Relaxed structures: F-43m CdS(110) on F-43m GaSb(110)

1 cell of CdS(110) on 1 of GaSb(110), with [1-10] along [1-10]; the film is strained by +4.2% and +4.2% in the plane and −4.1% along its normal. The learned potential PET-MAD placed the film on the substrate, for up to three pairs of terminations. DFT then relaxed up to 6 Å on each side of the interface, with the rest of the substrate held and the rest of the film rigid, and the same atoms of each slab alone.

The strained slab of F-43m CdS(110) alone (11 Cd and 11 S atoms), relaxed in r2SCAN+rVV10:
22
Lattice="4.3202 0 0 0 6.1097 0 0 0 33.6" pbc="T T F"
S 0.026 5.067 6.802
Cd 2.185 3.99 7.388
Cd 0.023 0.538 8.768
S 2.183 1.953 8.876
S 0.019 5.007 10.817
Cd 2.178 3.574 10.896
Cd 0.017 0.482 12.825
S 2.176 1.915 12.824
Cd 2.177 3.536 14.812
S 0.016 4.97 14.811
Cd 0.017 0.482 16.799
S 2.176 1.915 16.798
Cd 2.177 3.536 18.786
S 0.016 4.97 18.785
Cd 0.017 0.482 20.773
S 2.176 1.915 20.772
Cd 2.178 3.571 22.701
S 0.018 5.002 22.777
S 2.18 1.95 24.722
Cd 0.022 0.53 24.831
Cd 2.182 3.985 26.212
S 0.022 5.066 26.798
